Relaxed structures from a DFT study of CH3N(CH2)CCH2 adsorbed on Si-terminated NiSi2(111)

They can include metastable forms and reference structures, such as a clean host or a free molecule. Learned potentials proposed many of the starting structures, and made any amorphous part.

A slab (C4H7NNi36Si72), relaxed in rev-vdW-DF2 with the first 54 atoms held:
120
Lattice="11.5344 0 0 -5.7672 9.9891 0 0 0 27.5" pbc="T T F"
Si 0 2.22 6
Si 3.845 2.22 6
Si 7.69 2.22 6
Si -1.922 5.55 6
Si 1.922 5.55 6
Si 5.767 5.55 6
Si -3.845 8.879 6
Si 0 8.879 6
Si 3.845 8.879 6
Ni 1.922 1.11 6.785
Ni 5.767 1.11 6.785
Ni 9.612 1.11 6.785
Ni 0 4.44 6.785
Ni 3.845 4.44 6.785
Ni 7.69 4.44 6.785
Ni -1.922 7.769 6.785
Ni 1.922 7.769 6.785
Ni 5.767 7.769 6.785
Si 0 0 7.57
Si 3.845 0 7.57
Si 7.69 0 7.57
Si -1.922 3.33 7.57
Si 1.922 3.33 7.57
Si 5.767 3.33 7.57
Si -3.845 6.659 7.57
Si 0 6.659 7.57
Si 3.845 6.659 7.57
Si 1.922 1.11 9.139
Si 5.767 1.11 9.139
Si 9.612 1.11 9.139
Si 0 4.44 9.139
Si 3.845 4.44 9.139
Si 7.69 4.44 9.139
Si -1.922 7.769 9.139
Si 1.922 7.769 9.139
Si 5.767 7.769 9.139
Ni 0 0 9.924
Ni 3.845 0 9.924
Ni 7.69 0 9.924
Ni -1.922 3.33 9.924
Ni 1.922 3.33 9.924
Ni 5.767 3.33 9.924
Ni -3.845 6.659 9.924
Ni 0 6.659 9.924
Ni 3.845 6.659 9.924
Si 0 2.22 10.709
Si 3.845 2.22 10.709
Si 7.69 2.22 10.709
Si -1.922 5.55 10.709
Si 1.922 5.55 10.709
Si 5.767 5.55 10.709
Si -3.845 8.879 10.709
Si 0 8.879 10.709
Si 3.845 8.879 10.709
Si 1.953 3.316 12.277
Si 5.798 3.315 12.274
Si 9.63 3.297 12.268
Si -3.811 6.638 12.276
Si 0.028 6.643 12.284
Si 3.875 6.65 12.276
Si -5.728 9.97 12.264
Si -1.88 9.975 12.28
Si 1.953 9.978 12.28
Ni 0.023 2.192 13.043
Ni -1.896 5.5 13.045
Ni 3.88 2.206 13.057
Ni 7.708 2.203 13.091
Ni 1.957 5.536 13.059
Ni 5.798 5.536 13.051
Ni -3.806 8.861 13.057
Ni 0.043 8.869 13.073
Ni 3.894 8.878 13.057
Si 1.954 1.094 13.822
Si 0.036 4.409 13.819
Si -1.875 7.727 13.805
Si 1.976 7.76 13.83
Si 5.788 1.09 13.894
Si 9.64 1.102 13.875
Si 3.885 4.421 13.852
Si 7.714 4.425 13.88
Si 5.808 7.754 13.852
Si 0.041 2.183 15.423
Si -1.873 5.483 15.434
Si 1.998 5.523 15.447
Si 5.793 5.526 15.432
Si -3.76 8.848 15.422
Si 3.933 8.883 15.444
Si 3.893 2.218 15.452
Si 7.716 2.215 15.489
Si 0.073 8.862 15.483
Ni 1.972 1.091 16.102
Ni 0.069 4.391 16.098
Ni -1.814 7.685 16.061
Ni 2.035 7.761 16.114
Ni 5.783 1.083 16.215
Ni 9.646 1.113 16.188
Ni 3.897 4.423 16.166
Ni 7.723 4.46 16.204
Ni 5.857 7.755 16.16
Si 0.119 6.624 16.835
Si 1.966 3.291 16.878
Si 5.81 3.318 16.92
Si -1.86 3.357 16.928
Si 3.924 6.652 16.89
Si -1.934 9.912 16.939
Si -5.709 9.981 16.901
Si 1.966 9.958 16.916
Si -3.777 6.689 16.984
C -2.421 7.483 18.042
C -2.439 8.93 18.548
C -0.229 6.702 18.718
N -1.663 6.52 18.802
H -3.425 9.297 18.884
H 0.132 7.677 19.122
H 0.298 5.895 19.253
H -1.724 9.067 19.377
H -3.259 5.984 20.05
C -2.19 6.227 20.132
H -1.661 5.356 20.545
H -2.072 7.074 20.839

A slab (C4H7NNi36Si72), relaxed in rev-vdW-DF2 with the first 54 atoms held:
120
Lattice="11.5344 0 0 -5.7672 9.9891 0 0 0 27.5" pbc="T T F"
Si 0 2.22 6
Si 3.845 2.22 6
Si 7.69 2.22 6
Si -1.922 5.55 6
Si 1.922 5.55 6
Si 5.767 5.55 6
Si -3.845 8.879 6
Si 0 8.879 6
Si 3.845 8.879 6
Ni 1.922 1.11 6.785
Ni 5.767 1.11 6.785
Ni 9.612 1.11 6.785
Ni 0 4.44 6.785
Ni 3.845 4.44 6.785
Ni 7.69 4.44 6.785
Ni -1.922 7.769 6.785
Ni 1.922 7.769 6.785
Ni 5.767 7.769 6.785
Si 0 0 7.57
Si 3.845 0 7.57
Si 7.69 0 7.57
Si -1.922 3.33 7.57
Si 1.922 3.33 7.57
Si 5.767 3.33 7.57
Si -3.845 6.659 7.57
Si 0 6.659 7.57
Si 3.845 6.659 7.57
Si 1.922 1.11 9.139
Si 5.767 1.11 9.139
Si 9.612 1.11 9.139
Si 0 4.44 9.139
Si 3.845 4.44 9.139
Si 7.69 4.44 9.139
Si -1.922 7.769 9.139
Si 1.922 7.769 9.139
Si 5.767 7.769 9.139
Ni 0 0 9.924
Ni 3.845 0 9.924
Ni 7.69 0 9.924
Ni -1.922 3.33 9.924
Ni 1.922 3.33 9.924
Ni 5.767 3.33 9.924
Ni -3.845 6.659 9.924
Ni 0 6.659 9.924
Ni 3.845 6.659 9.924
Si 0 2.22 10.709
Si 3.845 2.22 10.709
Si 7.69 2.22 10.709
Si -1.922 5.55 10.709
Si 1.922 5.55 10.709
Si 5.767 5.55 10.709
Si -3.845 8.879 10.709
Si 0 8.879 10.709
Si 3.845 8.879 10.709
Si -1.894 3.314 12.277
Si 1.956 3.306 12.277
Si 5.794 3.312 12.285
Si -3.811 6.646 12.28
Si 0.038 6.638 12.264
Si 3.887 6.643 12.282
Si -5.737 9.974 12.274
Si -1.906 9.959 12.267
Si 1.95 9.976 12.277
Ni 3.872 2.169 13.046
Ni 0.02 8.854 13.04
Ni 0.031 2.204 13.053
Ni 7.719 2.203 13.064
Ni -1.869 5.538 13.059
Ni 1.961 5.529 13.058
Ni 5.813 5.541 13.071
Ni -3.827 8.864 13.089
Ni 3.88 8.866 13.055
Si 5.8 1.079 13.835
Si 3.893 4.398 13.797
Si 7.744 4.426 13.836
Si 1.951 7.754 13.808
Si 1.948 1.098 13.887
Si 9.651 1.094 13.853
Si 0.046 4.418 13.864
Si 5.787 7.75 13.887
Si -1.895 7.753 13.859
Si 0.029 2.193 15.439
Si 3.889 2.166 15.441
Si -1.829 5.538 15.444
Si 2.005 5.515 15.427
Si 0.04 8.851 15.414
Si 3.893 8.877 15.449
Si 7.754 2.193 15.457
Si 5.841 5.525 15.483
Si -3.824 8.872 15.478
Ni 3.946 4.363 16.046
Ni 5.825 1.072 16.13
Ni 7.804 4.425 16.123
Ni 1.964 7.759 16.083
Ni 1.957 1.133 16.215
Ni 9.66 1.091 16.167
Ni 0.098 4.415 16.181
Ni 5.787 7.744 16.207
Ni -1.889 7.758 16.166
Si -1.841 3.315 16.895
Si 5.88 3.309 16.878
Si -3.801 6.625 16.907
Si 3.836 6.593 16.901
Si 0.059 6.65 16.893
Si -5.725 9.977 16.921
Si -1.87 9.975 16.873
Si 1.96 9.952 16.88
Si 2.015 3.376 17.022
C 3.284 4.189 18.18
C 3.288 5.676 18.528
C 5.547 3.6 18.791
H 2.28 6.053 18.783
N 4.133 3.417 19.004
H 5.861 4.645 18.974
H 4.084 1.275 19.089
H 6.141 2.939 19.44
H 3.942 5.866 19.394
H 2.613 2.128 19.64
C 3.708 2.171 19.619
H 4.087 2.132 20.654

A slab (C4H7NNi36Si72), relaxed in rev-vdW-DF2 with the first 54 atoms held:
120
Lattice="11.5344 0 0 -5.7672 9.9891 0 0 0 27.5" pbc="T T F"
Si 0 2.22 6
Si 3.845 2.22 6
Si 7.69 2.22 6
Si -1.922 5.55 6
Si 1.922 5.55 6
Si 5.767 5.55 6
Si -3.845 8.879 6
Si 0 8.879 6
Si 3.845 8.879 6
Ni 1.922 1.11 6.785
Ni 5.767 1.11 6.785
Ni 9.612 1.11 6.785
Ni 0 4.44 6.785
Ni 3.845 4.44 6.785
Ni 7.69 4.44 6.785
Ni -1.922 7.769 6.785
Ni 1.922 7.769 6.785
Ni 5.767 7.769 6.785
Si 0 0 7.57
Si 3.845 0 7.57
Si 7.69 0 7.57
Si -1.922 3.33 7.57
Si 1.922 3.33 7.57
Si 5.767 3.33 7.57
Si -3.845 6.659 7.57
Si 0 6.659 7.57
Si 3.845 6.659 7.57
Si 1.922 1.11 9.139
Si 5.767 1.11 9.139
Si 9.612 1.11 9.139
Si 0 4.44 9.139
Si 3.845 4.44 9.139
Si 7.69 4.44 9.139
Si -1.922 7.769 9.139
Si 1.922 7.769 9.139
Si 5.767 7.769 9.139
Ni 0 0 9.924
Ni 3.845 0 9.924
Ni 7.69 0 9.924
Ni -1.922 3.33 9.924
Ni 1.922 3.33 9.924
Ni 5.767 3.33 9.924
Ni -3.845 6.659 9.924
Ni 0 6.659 9.924
Ni 3.845 6.659 9.924
Si 0 2.22 10.709
Si 3.845 2.22 10.709
Si 7.69 2.22 10.709
Si -1.922 5.55 10.709
Si 1.922 5.55 10.709
Si 5.767 5.55 10.709
Si -3.845 8.879 10.709
Si 0 8.879 10.709
Si 3.845 8.879 10.709
Si -1.884 3.31 12.267
Si 1.966 3.319 12.275
Si 5.796 3.316 12.267
Si -3.816 6.641 12.269
Si 0.042 6.643 12.28
Si 3.87 6.641 12.274
Si -1.881 9.963 12.28
Si 1.951 9.966 12.277
Si 5.784 9.951 12.273
Ni 0.052 2.182 13.021
Ni 7.724 2.211 13.04
Ni -1.89 5.527 13.049
Ni 3.885 2.195 13.061
Ni 1.964 5.543 13.103
Ni 5.796 5.535 13.058
Ni 0.052 8.849 13.096
Ni 3.851 8.839 13.108
Ni -3.819 8.86 13.052
Si 1.971 1.081 13.842
Si 5.815 1.092 13.847
Si 9.655 1.093 13.792
Si 0.036 4.398 13.791
Si 7.715 4.428 13.833
Si -1.893 7.744 13.821
Si 3.891 4.412 13.852
Si 5.801 7.746 13.856
Si 1.953 7.735 13.974
Si 0.086 2.161 15.386
Si 3.91 2.182 15.447
Si 7.75 2.261 15.406
Si -1.901 5.495 15.423
Si 5.801 5.533 15.435
Si -3.803 8.849 15.435
Si 1.979 5.526 15.496
Si 3.855 8.836 15.495
Si 0.045 8.864 15.486
Ni 9.685 1.12 16.058
Ni 0.039 4.352 16.058
Ni -1.881 7.733 16.106
Ni 2.005 1.063 16.157
Ni 5.851 1.095 16.153
Ni 3.894 4.401 16.157
Ni 7.717 4.442 16.156
Ni 5.796 7.755 16.161
Ni 1.912 7.732 16.387
Si -0.026 6.523 16.816
Si 0.052 0.004 16.878
Si 7.794 0.099 16.857
Si -1.878 3.3 16.878
Si 1.952 3.281 16.877
Si 5.823 3.298 16.893
Si -3.796 6.653 16.88
Si -1.848 9.946 16.922
Si 3.95 6.582 16.997
C 1.743 8.143 18.31
C 2.383 9.422 18.648
H 3.484 9.365 18.642
C 0.096 6.434 18.724
H 0.58 5.491 19.037
H -0.904 6.481 19.183
N 0.899 7.574 19.158
H 2.024 9.987 19.519
C 0.731 7.976 20.559
H -0.155 8.621 20.668
H 1.619 8.505 20.918
H 0.584 7.071 21.162

A slab (C4H7NNi36Si72), relaxed in rev-vdW-DF2 with the first 54 atoms held:
120
Lattice="11.5344 0 0 -5.7672 9.9891 0 0 0 27.5" pbc="T T F"
Si 0 2.22 6
Si 3.845 2.22 6
Si 7.69 2.22 6
Si -1.922 5.55 6
Si 1.922 5.55 6
Si 5.767 5.55 6
Si -3.845 8.879 6
Si 0 8.879 6
Si 3.845 8.879 6
Ni 1.922 1.11 6.785
Ni 5.767 1.11 6.785
Ni 9.612 1.11 6.785
Ni 0 4.44 6.785
Ni 3.845 4.44 6.785
Ni 7.69 4.44 6.785
Ni -1.922 7.769 6.785
Ni 1.922 7.769 6.785
Ni 5.767 7.769 6.785
Si 0 0 7.57
Si 3.845 0 7.57
Si 7.69 0 7.57
Si -1.922 3.33 7.57
Si 1.922 3.33 7.57
Si 5.767 3.33 7.57
Si -3.845 6.659 7.57
Si 0 6.659 7.57
Si 3.845 6.659 7.57
Si 1.922 1.11 9.139
Si 5.767 1.11 9.139
Si 9.612 1.11 9.139
Si 0 4.44 9.139
Si 3.845 4.44 9.139
Si 7.69 4.44 9.139
Si -1.922 7.769 9.139
Si 1.922 7.769 9.139
Si 5.767 7.769 9.139
Ni 0 0 9.924
Ni 3.845 0 9.924
Ni 7.69 0 9.924
Ni -1.922 3.33 9.924
Ni 1.922 3.33 9.924
Ni 5.767 3.33 9.924
Ni -3.845 6.659 9.924
Ni 0 6.659 9.924
Ni 3.845 6.659 9.924
Si 0 2.22 10.709
Si 3.845 2.22 10.709
Si 7.69 2.22 10.709
Si -1.922 5.55 10.709
Si 1.922 5.55 10.709
Si 5.767 5.55 10.709
Si -3.845 8.879 10.709
Si 0 8.879 10.709
Si 3.845 8.879 10.709
Si -1.889 3.31 12.272
Si 1.959 3.317 12.278
Si 5.801 3.324 12.268
Si -3.82 6.631 12.268
Si 0.032 6.643 12.279
Si 3.877 6.642 12.276
Si -5.738 9.962 12.278
Si -1.889 9.97 12.277
Si 1.951 9.97 12.28
Ni 7.721 2.214 13.048
Ni -3.814 8.834 13.046
Ni 0.036 2.199 13.063
Ni 3.896 2.216 13.05
Ni -1.898 5.523 13.051
Ni 1.961 5.532 13.062
Ni 5.796 5.534 13.086
Ni 0.03 8.862 13.066
Ni 3.879 8.855 13.062
Si 1.973 1.079 13.751
Si 9.638 1.089 13.82
Si 0.034 4.426 13.827
Si 5.813 1.095 13.852
Si 3.876 4.422 13.88
Si 7.72 4.422 13.871
Si -1.885 7.735 13.851
Si 1.958 7.75 13.863
Si 5.798 7.754 13.882
Si 3.921 2.197 15.449
Si 7.743 2.208 15.432
Si -1.88 5.505 15.436
Si -3.777 8.818 15.442
Si 0.066 2.179 15.457
Si 1.974 5.53 15.465
Si 5.794 5.538 15.474
Si 0.049 8.853 15.454
Si 3.892 8.85 15.47
Ni 2.03 1.042 15.984
Ni 9.652 1.089 16.095
Ni 0.046 4.413 16.108
Ni 5.843 1.087 16.159
Ni 3.871 4.406 16.196
Ni 7.723 4.422 16.184
Ni -1.859 7.711 16.16
Ni 1.968 7.745 16.171
Ni 5.815 7.771 16.198
Si 0.111 0.06 16.914
Si 1.919 3.219 16.9
Si -1.846 3.287 16.9
Si 5.799 3.3 16.894
Si -3.802 6.649 16.898
Si 0.052 6.608 16.885
Si 3.892 6.635 16.925
Si -1.882 9.961 16.883
Si 1.991 9.976 16.885
C 0.164 0.629 18.742
C 1.608 2.671 18.749
N 0.328 2.008 19.011
H 2.466 2.036 19.042
H 1.646 3.587 19.359
H 5.33 8.691 19.383
C 5.545 9.721 19.674
H -0.426 3.621 20.113
H 10.156 2.114 20.226
C -0.362 2.526 20.192
H 5.426 9.971 20.73
H 0.162 2.273 21.135
